Relaxed crystal structures

GdRu4Sn6 (I-42m), relaxed in r2SCAN:
{"group": "I-42m", "cell": {"a": 6.876, "c": 9.801}, "sites": [["Gd", "2a", 0, 0, 0], ["Ru", "8i", 0.1737, 0.1737, 0.4224], ["Sn", "4c", 0, 0.5, 0], ["Sn", "8i", 0.1749, 0.1749, 0.7058]]}

GdTi6Sn4 (R-3m), relaxed in r2SCAN:
{"group": "R-3m", "cell": {"a": 5.817, "c": 22.914}, "sites": [["Gd", "3a", 0, 0, 0], ["Ti", "18h", 0.4939, 0.5061, 0.1045], ["Sn", "6c", 0, 0, 0.1292], ["Sn", "6c", 0, 0, 0.3319]]}

GdV6Sn4 (R-3m), relaxed in r2SCAN:
{"group": "R-3m", "cell": {"a": 5.584, "c": 22.231}, "sites": [["Gd", "3a", 0, 0, 0], ["V", "18h", 0.486, 0.514, 0.1056], ["Sn", "6c", 0, 0, 0.1319], ["Sn", "6c", 0, 0, 0.3295]]}

YV6Sn4 (R-3m), no spin, relaxed in r2SCAN:
{"group": "R-3m", "cell": {"a": 5.541, "c": 21.964}, "sites": [["Y", "3a", 0, 0, 0], ["V", "18h", 0.4821, 0.5179, 0.1065], ["Sn", "6c", 0, 0, 0.1317], ["Sn", "6c", 0, 0, 0.329]]}

GdTi2Ni3Sn3 (P3m1), relaxed in r2SCAN:
{"group": "P3m1", "cell": {"a": 4.258, "c": 10.811}, "sites": [["Gd", "1a", 0, 0, 0], ["Ni", "1a", 0, 0, 0.2644], ["Sn", "1a", 0, 0, 0.4982], ["Ti", "1c", "2/3", "1/3", 0.3368], ["Ni", "1c", "2/3", "1/3", 0.5721], ["Sn", "1c", "2/3", "1/3", 0.8062], ["Ti", "1b", "1/3", "2/3", 0.6516], ["Ni", "1b", "1/3", "2/3", 0.8814], ["Sn", "1b", "1/3", "2/3", 0.1865]]}

GdTi3Ni3Sn4 (R3m), relaxed in r2SCAN:
{"group": "R3m", "cell": {"a": 4.187, "c": 42.688}, "sites": [["Gd", "3a", 0, 0, 0], ["Ti", "3a", 0, 0, 0.7544], ["Ti", "3a", 0, 0, 0.5014], ["Ti", "3a", 0, 0, 0.2488], ["Ni", "3a", 0, 0, 0.0693], ["Ni", "3a", 0, 0, 0.8152], ["Ni", "3a", 0, 0, 0.5607], ["Sn", "3a", 0, 0, 0.3819], ["Sn", "3a", 0, 0, 0.1286], ["Sn", "3a", 0, 0, 0.8749], ["Sn", "3a", 0, 0, 0.6198]]}
